Relaxed crystal structures

TbGa2 (P6/mmm), relaxed in r2SCAN:
{"group": "P6/mmm", "cell": {"a": 4.178, "c": 4.134}, "sites": [["Tb", "1a", 0, 0, 0], ["Ga", "2d", "1/3", "2/3", 0.5]]}
